Relaxed structures from a DFT study of O at the (11-24)[1-100] symmetric tilt grain boundary in hcp Ru

They can include metastable forms and reference structures, such as a clean host or a free molecule. Learned potentials proposed many of the starting structures, and made any amorphous part.

A periodic cell (1 O and 120 Ru atoms), relaxed in r2SCAN with the first 20 atoms held:
121
Lattice="4.6836 -6.8859 0 4.6836 6.8859 0 0 0 25.7668" pbc="T T T"
Ru 4.286 -2.728 0
Ru 2.739 0.715 0
Ru 7.423 0.715 0
Ru 4.286 4.158 0
Ru 5.076 -5.179 1.162
Ru 1.949 -1.736 1.162
Ru 6.634 -1.736 1.162
Ru 5.076 1.707 1.162
Ru 4.274 -0.718 1.78
Ru 2.751 2.725 1.78
Ru 7.434 2.725 1.78
Ru 4.275 6.168 1.78
Ru 4.274 -0.718 23.987
Ru 2.751 2.725 23.987
Ru 7.434 2.725 23.987
Ru 4.275 6.168 23.987
Ru 5.076 -5.179 24.605
Ru 1.949 -1.736 24.605
Ru 6.634 -1.736 24.605
Ru 5.076 1.707 24.605
Ru 5.037 -3.056 2.608
Ru 1.975 0.387 2.609
Ru 6.659 0.386 2.608
Ru 5.038 3.831 2.608
Ru 4.243 -5.44 3.544
Ru 2.757 -1.999 3.547
Ru 7.443 -2.001 3.546
Ru 4.243 1.445 3.547
Ru 5.058 -0.935 4.32
Ru 1.935 2.506 4.321
Ru 6.619 2.507 4.32
Ru 5.057 5.953 4.32
Ru 4.279 -3.323 5.167
Ru 2.706 0.118 5.169
Ru 7.39 0.123 5.165
Ru 4.279 3.561 5.171
Ru 5.055 -5.699 5.989
Ru 1.92 -2.254 5.988
Ru 6.605 -2.254 5.982
Ru 5.056 1.186 5.992
Ru 4.261 -1.203 6.84
Ru 2.702 2.236 6.848
Ru 7.396 2.237 6.844
Ru 4.259 5.676 6.843
Ru 5.035 -3.582 7.664
Ru 1.921 -0.144 7.662
Ru 6.611 -0.138 7.656
Ru 5.033 3.304 7.67
Ru 4.268 -5.974 8.529
Ru 2.702 -2.522 8.507
Ru 7.379 -2.528 8.497
Ru 4.246 0.924 8.506
Ru 5.043 -1.46 9.268
Ru 1.879 2.002 9.316
Ru 6.577 1.997 9.287
Ru 5.062 5.433 9.287
Ru 4.263 -3.87 10.213
Ru 2.627 -0.39 10.219
Ru 7.385 -0.378 10.167
Ru 4.255 3.042 10.234
Ru 6.613 -2.801 11.022
Ru 1.884 -2.742 11.042
Ru 5.009 0.708 11.001
Ru 5.052 -6.182 11.103
Ru 4.139 -1.774 11.701
Ru 2.712 1.705 11.719
Ru 7.374 1.777 11.709
Ru 4.301 5.134 11.697
O 6.022 -0.953 11.783
Ru 5.065 -4.165 12.889
Ru 1.929 -0.745 12.874
Ru 5.108 2.731 12.894
Ru 7.25 -0.44 13.153
Ru 4.292 -1.725 14.041
Ru 2.775 1.724 14.041
Ru 7.463 1.799 14.12
Ru 4.371 5.107 14.103
Ru 5.106 -6.182 14.67
Ru 1.999 -2.706 14.716
Ru 6.662 -2.733 14.719
Ru 5.134 0.69 14.73
Ru 4.386 -3.815 15.544
Ru 2.743 -0.373 15.531
Ru 4.368 3.02 15.523
Ru 7.466 -0.4 15.641
Ru 1.957 2.003 16.448
Ru 5.148 -1.435 16.457
Ru 6.632 2.006 16.492
Ru 5.16 5.436 16.489
Ru 4.331 0.922 17.248
Ru 4.343 -5.949 17.259
Ru 2.775 -2.509 17.254
Ru 7.45 -2.515 17.252
Ru 5.103 -3.568 18.099
Ru 1.994 -0.127 18.098
Ru 6.663 -0.121 18.13
Ru 5.092 3.318 18.105
Ru 4.321 -1.195 18.914
Ru 2.764 2.243 18.916
Ru 7.453 2.245 18.923
Ru 4.317 5.69 18.92
Ru 5.107 -5.688 19.78
Ru 1.97 -2.247 19.778
Ru 6.656 -2.247 19.781
Ru 5.099 1.203 19.784
Ru 4.322 -3.315 20.598
Ru 2.743 0.123 20.593
Ru 7.428 0.126 20.605
Ru 4.318 3.569 20.597
Ru 5.089 -0.932 21.447
Ru 1.969 2.514 21.445
Ru 6.652 2.515 21.447
Ru 5.089 5.954 21.447
Ru 4.268 -5.438 22.219
Ru 2.783 -1.996 22.219
Ru 7.465 -1.995 22.221
Ru 4.266 1.446 22.22
Ru 5.051 -3.054 23.159
Ru 1.988 0.39 23.159
Ru 6.672 0.389 23.16
Ru 5.05 3.831 23.159

A periodic cell (1 O and 120 Ru atoms), relaxed in r2SCAN with the first 20 atoms held:
121
Lattice="4.6836 -6.8859 0 4.6836 6.8859 0 0 0 25.7668" pbc="T T T"
Ru 4.286 -2.728 0
Ru 2.739 0.715 0
Ru 7.423 0.715 0
Ru 4.286 4.158 0
Ru 5.076 -5.179 1.162
Ru 1.949 -1.736 1.162
Ru 6.634 -1.736 1.162
Ru 5.076 1.707 1.162
Ru 4.274 -0.718 1.78
Ru 2.751 2.725 1.78
Ru 7.434 2.725 1.78
Ru 4.275 6.168 1.78
Ru 4.274 -0.718 23.987
Ru 2.751 2.725 23.987
Ru 7.434 2.725 23.987
Ru 4.275 6.168 23.987
Ru 5.076 -5.179 24.605
Ru 1.949 -1.736 24.605
Ru 6.634 -1.736 24.605
Ru 5.076 1.707 24.605
Ru 5.057 -3.06 2.612
Ru 1.991 0.384 2.612
Ru 6.676 0.383 2.611
Ru 5.057 3.827 2.61
Ru 4.277 -5.448 3.55
Ru 7.474 -2.004 3.549
Ru 4.278 1.44 3.55
Ru 2.792 -2.006 3.55
Ru 5.104 -0.947 4.321
Ru 1.981 2.499 4.33
Ru 6.664 2.5 4.326
Ru 5.103 5.94 4.328
Ru 4.341 -3.33 5.177
Ru 2.766 0.109 5.169
Ru 7.446 0.108 5.17
Ru 4.335 3.555 5.171
Ru 5.123 -5.709 5.993
Ru 1.992 -2.27 5.992
Ru 6.672 -2.268 5.999
Ru 5.126 1.177 5.988
Ru 4.351 -1.214 6.84
Ru 7.483 2.216 6.838
Ru 2.782 2.224 6.87
Ru 4.34 5.671 6.853
Ru 5.139 -3.612 7.689
Ru 6.705 -0.153 7.672
Ru 2.012 -0.148 7.658
Ru 5.133 3.29 7.671
Ru 4.38 -5.974 8.541
Ru 2.806 -2.528 8.507
Ru 7.473 -2.538 8.524
Ru 4.37 0.898 8.509
Ru 5.192 -1.477 9.304
Ru 1.969 1.93 9.346
Ru 6.705 1.985 9.271
Ru 5.182 5.403 9.303
Ru 2.736 -0.475 10.124
Ru 7.5 -0.412 10.234
Ru 4.457 3.038 10.201
Ru 4.392 -3.859 10.263
Ru 5.306 0.684 10.979
Ru 1.977 -2.799 11.06
O 2.811 2.394 11.103
Ru 6.603 -2.689 11.15
Ru 0.498 0.659 11.191
Ru 4.337 -1.687 11.701
Ru 7.515 1.696 11.707
Ru 4.329 5.122 11.714
Ru 3.294 0.796 12.262
Ru 1.811 -1.003 12.942
Ru 6.637 -0.705 12.892
Ru 5.144 2.748 12.893
Ru 4.971 -4.084 12.961
Ru 4.187 -1.64 14.055
Ru 7.343 1.781 14.055
Ru 2.509 1.944 14.09
Ru 4.176 5.159 14.078
Ru 5.001 -6.16 14.665
Ru 6.499 -2.642 14.693
Ru 4.99 0.74 14.654
Ru 6.541 4.145 14.764
Ru 2.605 -0.347 15.54
Ru 7.301 -0.336 15.514
Ru 4.232 -3.795 15.557
Ru 4.233 3.076 15.552
Ru 5.024 -1.415 16.461
Ru 1.831 2.01 16.482
Ru 6.524 2.023 16.471
Ru 5.02 5.465 16.459
Ru 4.222 -5.935 17.235
Ru 7.34 -2.486 17.247
Ru 4.229 0.946 17.227
Ru 2.664 -2.479 17.262
Ru 5.003 -3.549 18.087
Ru 1.899 -0.108 18.093
Ru 6.579 -0.109 18.087
Ru 5.003 3.335 18.09
Ru 4.239 -1.171 18.924
Ru 2.685 2.267 18.918
Ru 7.365 2.263 18.913
Ru 4.236 5.708 18.913
Ru 5.033 -5.675 19.767
Ru 1.902 -2.232 19.777
Ru 6.585 -2.233 19.774
Ru 5.033 1.214 19.769
Ru 4.264 -3.305 20.59
Ru 2.685 0.141 20.594
Ru 7.371 0.14 20.592
Ru 4.264 3.58 20.59
Ru 5.044 -0.919 21.442
Ru 1.923 2.522 21.442
Ru 6.607 2.521 21.44
Ru 5.042 5.965 21.437
Ru 4.234 -5.429 22.216
Ru 2.748 -1.989 22.217
Ru 7.431 -1.987 22.217
Ru 4.233 1.457 22.218
Ru 5.032 -3.049 23.155
Ru 1.97 0.391 23.155
Ru 6.655 0.39 23.153
Ru 5.033 3.836 23.154

A periodic cell (1 O and 119 Ru atoms), relaxed in r2SCAN with the first 20 atoms held:
120
Lattice="4.6836 -6.8859 0 4.6836 6.8859 0 0 0 25.7668" pbc="T T T"
Ru 4.286 -2.728 0
Ru 2.739 0.715 0
Ru 7.423 0.715 0
Ru 4.286 4.158 0
Ru 5.076 -5.179 1.162
Ru 1.949 -1.736 1.162
Ru 6.634 -1.736 1.162
Ru 5.076 1.707 1.162
Ru 4.274 -0.718 1.78
Ru 2.751 2.725 1.78
Ru 7.434 2.725 1.78
Ru 4.275 6.168 1.78
Ru 4.274 -0.718 23.987
Ru 2.751 2.725 23.987
Ru 7.434 2.725 23.987
Ru 4.275 6.168 23.987
Ru 5.076 -5.179 24.605
Ru 1.949 -1.736 24.605
Ru 6.634 -1.736 24.605
Ru 5.076 1.707 24.605
Ru 5.044 -3.054 2.617
Ru 1.983 0.388 2.617
Ru 6.665 0.391 2.613
Ru 5.043 3.834 2.615
Ru 4.256 -5.435 3.555
Ru 2.77 -1.994 3.556
Ru 7.454 -1.995 3.558
Ru 4.258 1.449 3.555
Ru 5.075 -0.94 4.344
Ru 1.952 2.511 4.334
Ru 6.638 2.51 4.34
Ru 5.074 5.955 4.333
Ru 4.299 -3.32 5.184
Ru 2.724 0.127 5.187
Ru 7.41 0.127 5.186
Ru 4.301 3.569 5.184
Ru 5.079 -5.696 6.005
Ru 1.949 -2.245 6.002
Ru 6.633 -2.246 6.01
Ru 5.083 1.192 6.006
Ru 4.287 -1.193 6.872
Ru 2.738 2.244 6.863
Ru 7.419 2.249 6.872
Ru 4.298 5.693 6.865
Ru 5.069 -3.57 7.7
Ru 1.957 -0.121 7.702
Ru 6.645 -0.133 7.705
Ru 5.075 3.31 7.687
Ru 4.294 -5.961 8.542
Ru 2.727 -2.515 8.544
Ru 7.398 -2.503 8.508
Ru 4.301 0.941 8.536
Ru 5.109 -1.456 9.282
Ru 1.915 2.007 9.328
Ru 6.603 1.998 9.334
Ru 5.104 5.423 9.308
Ru 2.698 -0.385 10.244
Ru 7.343 -0.417 10.233
Ru 4.335 3.03 10.243
Ru 4.356 -3.82 10.258
Ru 5.109 -6.145 11.105
Ru 1.909 -2.714 11.103
Ru 5.071 0.689 11.108
O 7.027 -1.921 11.562
Ru 4.279 -1.733 11.695
Ru 2.728 1.741 11.687
Ru 7.431 1.758 11.708
Ru 4.308 5.196 11.718
Ru 5.036 -4.18 12.944
Ru 1.969 -0.715 12.853
Ru 5.078 2.722 12.876
Ru 6.632 -0.633 13.006
Ru 4.288 -1.748 14.035
Ru 7.423 1.732 14.038
Ru 2.704 1.754 14.024
Ru 4.296 5.167 14.065
Ru 5.088 -6.187 14.681
Ru 1.936 -2.734 14.664
Ru 6.619 -2.729 14.702
Ru 5.061 0.707 14.669
Ru 4.319 -3.841 15.528
Ru 2.707 -0.391 15.497
Ru 7.387 -0.393 15.54
Ru 4.316 3.041 15.499
Ru 5.101 -1.447 16.444
Ru 1.918 1.991 16.444
Ru 6.594 1.994 16.441
Ru 5.108 5.435 16.45
Ru 4.295 -5.961 17.233
Ru 2.727 -2.517 17.223
Ru 7.414 -2.517 17.232
Ru 4.289 0.926 17.225
Ru 5.067 -3.572 18.08
Ru 1.959 -0.131 18.075
Ru 6.638 -0.13 18.078
Ru 5.061 3.312 18.078
Ru 4.287 -1.201 18.896
Ru 2.735 2.243 18.901
Ru 7.417 2.243 18.896
Ru 4.289 5.685 18.899
Ru 5.078 -5.692 19.762
Ru 1.944 -2.249 19.762
Ru 6.63 -2.249 19.764
Ru 5.077 1.196 19.763
Ru 4.3 -3.32 20.582
Ru 2.723 0.121 20.579
Ru 7.406 0.124 20.583
Ru 4.3 3.565 20.582
Ru 5.072 -0.933 21.434
Ru 1.952 2.511 21.435
Ru 6.635 2.51 21.433
Ru 5.072 5.952 21.433
Ru 4.256 -5.44 22.209
Ru 2.77 -1.998 22.21
Ru 7.453 -1.997 22.211
Ru 4.254 1.444 22.21
Ru 5.045 -3.055 23.151
Ru 1.981 0.389 23.152
Ru 6.665 0.388 23.152
Ru 5.044 3.831 23.152

A slab (1 O and 120 Ru atoms, net moment 5.8 μB), relaxed in r2SCAN with the first 20 atoms held:
121
Lattice="4.6836 -6.8859 0 4.6836 6.8859 0 0 0 37.31" pbc="T T F"
Ru 4.282 -0.715 16.455
Ru 2.748 2.728 16.455
Ru 7.431 2.728 16.455
Ru 4.282 6.171 16.455
Ru 5.079 -5.176 17.073
Ru 1.951 -1.733 17.073
Ru 6.635 -1.733 17.073
Ru 5.079 1.71 17.073
Ru 4.288 -2.728 18.237
Ru 2.741 0.715 18.237
Ru 7.425 0.715 18.237
Ru 4.289 4.158 18.237
Ru 5.077 -5.18 19.399
Ru 1.953 -1.737 19.399
Ru 6.638 -1.737 19.399
Ru 5.076 1.706 19.399
Ru 4.279 -0.718 20.015
Ru 2.751 2.725 20.015
Ru 7.434 2.725 20.015
Ru 4.279 6.168 20.015
Ru 4.288 -1.722 6.493
Ru 2.744 1.72 6.493
Ru 7.428 1.72 6.493
Ru 4.288 5.164 6.493
Ru 5.06 -6.206 7.265
Ru 1.971 -2.763 7.265
Ru 6.654 -2.763 7.265
Ru 5.06 0.68 7.265
Ru 4.314 -3.807 7.982
Ru 2.715 -0.365 7.981
Ru 7.399 -0.365 7.981
Ru 4.314 3.079 7.982
Ru 5.087 -1.439 8.863
Ru 1.944 2.005 8.863
Ru 6.628 2.005 8.863
Ru 5.087 5.447 8.863
Ru 4.294 -5.95 9.701
Ru 2.736 -2.507 9.7
Ru 7.42 -2.508 9.7
Ru 4.294 0.936 9.701
Ru 5.073 -3.574 10.541
Ru 1.958 -0.13 10.541
Ru 6.641 -0.13 10.541
Ru 5.073 3.312 10.541
Ru 4.296 -1.191 11.364
Ru 2.735 2.251 11.364
Ru 7.419 2.251 11.364
Ru 4.296 5.694 11.364
Ru 5.087 -5.691 12.214
Ru 1.944 -2.248 12.215
Ru 6.628 -2.248 12.214
Ru 5.087 1.194 12.214
Ru 4.302 -3.311 13.053
Ru 2.729 0.131 13.053
Ru 7.412 0.131 13.053
Ru 4.302 3.574 13.053
Ru 5.075 -0.923 13.898
Ru 1.956 2.52 13.898
Ru 6.639 2.52 13.898
Ru 5.075 5.963 13.898
Ru 4.259 -5.429 14.676
Ru 2.771 -1.987 14.677
Ru 7.455 -1.986 14.677
Ru 4.26 1.457 14.676
Ru 5.048 -3.056 15.612
Ru 1.982 0.387 15.612
Ru 6.666 0.387 15.612
Ru 5.049 3.83 15.612
Ru 5.047 -3.054 20.855
Ru 1.984 0.389 20.854
Ru 6.668 0.388 20.852
Ru 5.047 3.831 20.855
Ru 4.258 -5.438 21.795
Ru 2.771 -1.993 21.797
Ru 7.454 -1.993 21.797
Ru 4.259 1.448 21.796
Ru 5.075 -0.929 22.575
Ru 1.957 2.511 22.576
Ru 6.639 2.512 22.575
Ru 5.074 5.955 22.576
Ru 4.304 -3.315 23.427
Ru 2.727 0.125 23.429
Ru 7.409 0.126 23.427
Ru 4.303 3.569 23.425
Ru 5.084 -5.683 24.239
Ru 1.946 -2.239 24.245
Ru 6.63 -2.24 24.244
Ru 5.082 1.204 24.244
Ru 4.295 -1.199 25.115
Ru 2.734 2.246 25.11
Ru 7.42 2.246 25.108
Ru 4.295 5.685 25.112
Ru 5.077 -3.573 25.932
Ru 1.958 -0.136 25.944
Ru 6.635 -0.131 25.942
Ru 5.076 3.303 25.934
Ru 4.298 -5.96 26.754
Ru 2.732 -2.514 26.787
Ru 7.413 -2.512 26.784
Ru 4.298 0.931 26.765
Ru 5.069 -1.44 27.621
Ru 1.968 2.013 27.593
Ru 6.63 1.999 27.6
Ru 5.088 5.439 27.598
Ru 4.287 -3.826 28.456
Ru 2.746 -0.403 28.466
Ru 7.431 -0.392 28.451
Ru 4.296 3.055 28.459
Ru 5.027 -6.205 29.226
Ru 1.975 -2.747 29.349
Ru 6.629 -2.729 29.323
Ru 5.054 0.694 29.302
Ru 4.32 5.191 30.034
Ru 4.294 -1.719 30.062
Ru 2.772 1.751 30.085
Ru 7.425 1.769 30.073
Ru 6.621 -0.621 30.816
Ru 1.883 -0.533 30.84
Ru 5.12 2.77 30.823
Ru 5.088 -4.244 30.855
O 1.652 1.313 31.725

A slab (1 O and 120 Ru atoms, net moment 5.2 μB), relaxed in r2SCAN with the first 20 atoms held:
121
Lattice="4.6836 -6.8859 0 4.6836 6.8859 0 0 0 37.31" pbc="T T F"
Ru 4.282 -0.715 16.455
Ru 2.748 2.728 16.455
Ru 7.431 2.728 16.455
Ru 4.282 6.171 16.455
Ru 5.079 -5.176 17.073
Ru 1.951 -1.733 17.073
Ru 6.635 -1.733 17.073
Ru 5.079 1.71 17.073
Ru 4.288 -2.728 18.237
Ru 2.741 0.715 18.237
Ru 7.425 0.715 18.237
Ru 4.289 4.158 18.237
Ru 5.077 -5.18 19.399
Ru 1.953 -1.737 19.399
Ru 6.638 -1.737 19.399
Ru 5.076 1.706 19.399
Ru 4.279 -0.718 20.015
Ru 2.751 2.725 20.015
Ru 7.434 2.725 20.015
Ru 4.279 6.168 20.015
Ru 4.287 -1.722 6.493
Ru 2.744 1.72 6.493
Ru 7.427 1.72 6.493
Ru 4.287 5.164 6.493
Ru 5.06 -6.206 7.265
Ru 1.97 -2.763 7.265
Ru 6.654 -2.763 7.265
Ru 5.059 0.68 7.265
Ru 4.314 -3.807 7.982
Ru 2.715 -0.365 7.981
Ru 7.399 -0.365 7.981
Ru 4.314 3.079 7.982
Ru 5.087 -1.439 8.863
Ru 1.944 2.005 8.863
Ru 6.628 2.005 8.863
Ru 5.087 5.447 8.863
Ru 4.294 -5.95 9.701
Ru 2.736 -2.507 9.7
Ru 7.42 -2.507 9.7
Ru 4.294 0.936 9.701
Ru 5.073 -3.574 10.541
Ru 1.957 -0.13 10.541
Ru 6.641 -0.13 10.541
Ru 5.073 3.312 10.541
Ru 4.295 -1.191 11.364
Ru 2.735 2.251 11.364
Ru 7.418 2.251 11.364
Ru 4.295 5.694 11.364
Ru 5.087 -5.691 12.214
Ru 1.944 -2.248 12.214
Ru 6.628 -2.248 12.214
Ru 5.086 1.194 12.214
Ru 4.302 -3.312 13.052
Ru 2.728 0.132 13.053
Ru 7.412 0.132 13.053
Ru 4.302 3.574 13.053
Ru 5.075 -0.923 13.898
Ru 1.955 2.52 13.898
Ru 6.639 2.52 13.898
Ru 5.075 5.963 13.898
Ru 4.259 -5.429 14.676
Ru 2.771 -1.987 14.677
Ru 7.455 -1.987 14.676
Ru 4.259 1.456 14.677
Ru 5.048 -3.056 15.612
Ru 1.982 0.387 15.612
Ru 6.665 0.386 15.612
Ru 5.048 3.83 15.612
Ru 5.046 -3.055 20.853
Ru 1.984 0.389 20.855
Ru 6.667 0.388 20.855
Ru 5.046 3.832 20.854
Ru 4.26 -5.437 21.797
Ru 2.772 -1.995 21.795
Ru 7.455 -1.996 21.797
Ru 4.26 1.449 21.797
Ru 5.075 -0.932 22.575
Ru 1.955 2.514 22.576
Ru 6.64 2.512 22.577
Ru 5.074 5.953 22.576
Ru 4.305 -3.318 23.428
Ru 2.726 0.127 23.427
Ru 7.411 0.125 23.426
Ru 4.304 3.568 23.429
Ru 5.084 -5.684 24.243
Ru 1.946 -2.24 24.239
Ru 6.631 -2.24 24.244
Ru 5.084 1.204 24.245
Ru 4.294 -1.197 25.108
Ru 2.736 2.243 25.114
Ru 7.419 2.241 25.112
Ru 4.296 5.689 25.111
Ru 5.079 -3.576 25.942
Ru 1.953 -0.131 25.934
Ru 6.638 -0.14 25.935
Ru 5.072 3.307 25.943
Ru 4.3 -5.956 26.782
Ru 2.73 -2.518 26.755
Ru 7.415 -2.513 26.765
Ru 4.299 0.929 26.788
Ru 5.084 -1.443 27.599
Ru 1.962 2.003 27.621
Ru 6.626 1.996 27.598
Ru 5.061 5.454 27.593
Ru 4.283 -3.836 28.45
Ru 2.744 -0.384 28.456
Ru 7.417 -0.389 28.459
Ru 4.283 3.04 28.466
Ru 2.005 -2.761 29.228
Ru 5.082 -6.174 29.321
Ru 6.655 -2.751 29.303
Ru 5.054 0.695 29.348
Ru 7.394 1.746 30.034
Ru 4.291 -1.681 30.066
Ru 2.734 1.723 30.064
Ru 4.258 5.197 30.089
Ru 5.091 -4.071 30.816
Ru 6.596 -0.671 30.824
Ru 5.149 2.911 30.84
Ru 1.93 -0.792 30.85
O 5.378 4.755 31.728

A slab (1 O and 120 Ru atoms, net moment 7.6 μB), relaxed in r2SCAN with the first 20 atoms held:
121
Lattice="4.6836 -6.8859 0 4.6836 6.8859 0 0 0 37.31" pbc="T T F"
Ru 4.282 -0.715 16.455
Ru 2.748 2.728 16.455
Ru 7.431 2.728 16.455
Ru 4.282 6.171 16.455
Ru 5.079 -5.176 17.073
Ru 1.951 -1.733 17.073
Ru 6.635 -1.733 17.073
Ru 5.079 1.71 17.073
Ru 4.288 -2.728 18.237
Ru 2.741 0.715 18.237
Ru 7.425 0.715 18.237
Ru 4.289 4.158 18.237
Ru 5.077 -5.18 19.399
Ru 1.953 -1.737 19.399
Ru 6.638 -1.737 19.399
Ru 5.076 1.706 19.399
Ru 4.279 -0.718 20.015
Ru 2.751 2.725 20.015
Ru 7.434 2.725 20.015
Ru 4.279 6.168 20.015
Ru 4.287 -1.722 6.492
Ru 2.744 1.72 6.493
Ru 7.427 1.72 6.493
Ru 4.287 5.164 6.493
Ru 5.06 -6.205 7.265
Ru 1.97 -2.763 7.265
Ru 6.654 -2.763 7.265
Ru 5.06 0.68 7.265
Ru 4.314 -3.807 7.982
Ru 2.715 -0.365 7.981
Ru 7.399 -0.365 7.981
Ru 4.314 3.079 7.982
Ru 5.087 -1.439 8.863
Ru 1.944 2.005 8.863
Ru 6.628 2.005 8.863
Ru 5.087 5.447 8.863
Ru 4.294 -5.95 9.701
Ru 2.736 -2.507 9.7
Ru 7.42 -2.507 9.7
Ru 4.294 0.936 9.701
Ru 5.073 -3.573 10.541
Ru 1.957 -0.13 10.541
Ru 6.641 -0.13 10.541
Ru 5.073 3.312 10.541
Ru 4.295 -1.191 11.364
Ru 2.735 2.251 11.364
Ru 7.418 2.251 11.364
Ru 4.295 5.694 11.364
Ru 5.087 -5.691 12.214
Ru 1.944 -2.248 12.214
Ru 6.628 -2.248 12.214
Ru 5.087 1.194 12.214
Ru 4.302 -3.312 13.052
Ru 2.729 0.132 13.053
Ru 7.412 0.132 13.053
Ru 4.302 3.574 13.052
Ru 5.075 -0.923 13.898
Ru 1.955 2.52 13.898
Ru 6.639 2.52 13.898
Ru 5.075 5.963 13.898
Ru 4.259 -5.429 14.676
Ru 2.771 -1.987 14.676
Ru 7.455 -1.987 14.677
Ru 4.259 1.457 14.676
Ru 5.048 -3.056 15.612
Ru 1.982 0.387 15.612
Ru 6.666 0.386 15.612
Ru 5.048 3.83 15.612
Ru 5.046 -3.053 20.853
Ru 1.983 0.388 20.856
Ru 6.667 0.389 20.856
Ru 5.047 3.832 20.855
Ru 4.259 -5.436 21.795
Ru 2.771 -1.993 21.796
Ru 7.455 -1.995 21.795
Ru 4.259 1.449 21.797
Ru 5.074 -0.932 22.576
Ru 1.955 2.513 22.575
Ru 6.639 2.512 22.579
Ru 5.075 5.953 22.575
Ru 4.302 -3.319 23.429
Ru 2.726 0.126 23.424
Ru 7.41 0.124 23.428
Ru 4.304 3.569 23.427
Ru 5.084 -5.68 24.243
Ru 1.948 -2.243 24.246
Ru 6.632 -2.24 24.241
Ru 5.083 1.204 24.246
Ru 4.292 -1.195 25.11
Ru 2.736 2.24 25.109
Ru 7.42 2.243 25.118
Ru 4.294 5.694 25.104
Ru 5.073 -3.577 25.938
Ru 1.952 -0.136 25.936
Ru 6.636 -0.137 25.931
Ru 5.074 3.307 25.948
Ru 4.303 -5.96 26.775
Ru 2.729 -2.519 26.777
Ru 7.42 -2.512 26.759
Ru 4.301 0.935 26.776
Ru 5.076 -1.432 27.594
Ru 1.958 2.004 27.596
Ru 6.623 1.99 27.61
Ru 5.083 5.45 27.601
Ru 7.433 -0.411 28.442
Ru 4.298 -3.83 28.472
Ru 2.749 -0.402 28.451
Ru 4.292 3.099 28.48
Ru 5.08 -6.197 29.307
Ru 6.62 -2.768 29.256
Ru 1.963 -2.749 29.322
Ru 5.035 0.704 29.33
Ru 2.713 1.748 30.03
Ru 7.396 1.727 30.018
Ru 4.338 -1.68 30.067
Ru 4.315 5.195 30.232
Ru 5.096 -4.115 30.827
Ru 2.012 -0.657 30.826
Ru 6.704 -0.725 30.833
Ru 5.115 2.748 30.838
O 8.079 -1.272 31.937

A slab (1 O and 120 Ru atoms, net moment 6.9 μB), relaxed in r2SCAN with the first 20 atoms held:
121
Lattice="4.6836 -6.8859 0 4.6836 6.8859 0 0 0 37.31" pbc="T T F"
Ru 4.282 -0.715 16.455
Ru 2.748 2.728 16.455
Ru 7.431 2.728 16.455
Ru 4.282 6.171 16.455
Ru 5.079 -5.176 17.073
Ru 1.951 -1.733 17.073
Ru 6.635 -1.733 17.073
Ru 5.079 1.71 17.073
Ru 4.288 -2.728 18.237
Ru 2.741 0.715 18.237
Ru 7.425 0.715 18.237
Ru 4.289 4.158 18.237
Ru 5.077 -5.18 19.399
Ru 1.953 -1.737 19.399
Ru 6.638 -1.737 19.399
Ru 5.076 1.706 19.399
Ru 4.279 -0.718 20.015
Ru 2.751 2.725 20.015
Ru 7.434 2.725 20.015
Ru 4.279 6.168 20.015
Ru 4.287 -1.722 6.493
Ru 2.744 1.72 6.493
Ru 7.427 1.72 6.493
Ru 4.287 5.163 6.492
Ru 5.06 -6.206 7.265
Ru 1.97 -2.763 7.265
Ru 6.654 -2.763 7.265
Ru 5.059 0.68 7.265
Ru 4.314 -3.807 7.982
Ru 2.715 -0.365 7.981
Ru 7.399 -0.365 7.981
Ru 4.314 3.079 7.982
Ru 5.087 -1.439 8.863
Ru 1.944 2.005 8.863
Ru 6.628 2.005 8.863
Ru 5.087 5.447 8.863
Ru 4.294 -5.95 9.701
Ru 2.736 -2.508 9.7
Ru 7.42 -2.508 9.7
Ru 4.294 0.935 9.701
Ru 5.073 -3.574 10.541
Ru 1.957 -0.13 10.541
Ru 6.641 -0.13 10.541
Ru 5.073 3.312 10.541
Ru 4.295 -1.191 11.364
Ru 2.735 2.251 11.364
Ru 7.418 2.251 11.364
Ru 4.295 5.694 11.364
Ru 5.087 -5.691 12.214
Ru 1.944 -2.248 12.214
Ru 6.628 -2.248 12.214
Ru 5.087 1.194 12.214
Ru 4.302 -3.312 13.053
Ru 2.728 0.131 13.053
Ru 7.412 0.132 13.052
Ru 4.302 3.574 13.052
Ru 5.075 -0.923 13.898
Ru 1.956 2.52 13.898
Ru 6.639 2.52 13.898
Ru 5.075 5.963 13.898
Ru 4.259 -5.429 14.676
Ru 2.771 -1.987 14.677
Ru 7.455 -1.986 14.677
Ru 4.259 1.457 14.676
Ru 5.048 -3.056 15.612
Ru 1.982 0.387 15.612
Ru 6.666 0.387 15.612
Ru 5.048 3.83 15.612
Ru 5.046 -3.054 20.855
Ru 1.983 0.388 20.857
Ru 6.666 0.389 20.855
Ru 5.047 3.831 20.856
Ru 4.258 -5.435 21.796
Ru 2.77 -1.994 21.795
Ru 7.452 -1.994 21.796
Ru 4.258 1.45 21.796
Ru 5.074 -0.933 22.577
Ru 1.954 2.511 22.578
Ru 6.637 2.512 22.578
Ru 5.072 5.956 22.578
Ru 4.302 -3.316 23.425
Ru 2.724 0.127 23.427
Ru 7.408 0.128 23.425
Ru 4.301 3.571 23.426
Ru 5.081 -5.684 24.245
Ru 1.944 -2.241 24.241
Ru 6.627 -2.24 24.244
Ru 5.082 1.202 24.246
Ru 4.294 -1.196 25.11
Ru 2.729 2.244 25.114
Ru 7.418 2.247 25.108
Ru 4.289 5.69 25.111
Ru 5.076 -3.578 25.942
Ru 1.949 -0.139 25.944
Ru 6.633 -0.137 25.941
Ru 5.07 3.31 25.939
Ru 4.301 -5.953 26.781
Ru 2.724 -2.503 26.761
Ru 7.41 -2.512 26.767
Ru 4.297 0.93 26.768
Ru 5.077 -1.448 27.609
Ru 1.942 2.007 27.605
Ru 6.631 2.006 27.603
Ru 5.077 5.44 27.603
Ru 4.286 -3.819 28.459
Ru 2.726 -0.389 28.462
Ru 7.426 -0.375 28.451
Ru 4.282 3.05 28.454
Ru 5.053 -6.183 29.343
Ru 6.645 -2.763 29.326
Ru 1.967 -2.746 29.309
Ru 5.073 0.693 29.313
Ru 4.325 -1.675 30.03
Ru 2.72 1.73 30.04
Ru 7.368 1.738 30.023
Ru 4.305 5.184 30.051
Ru 1.919 -0.688 30.824
Ru 6.636 -0.658 30.821
Ru 5.065 2.787 30.819
Ru 5.159 -4.146 30.914
O 4.787 -4.039 32.555
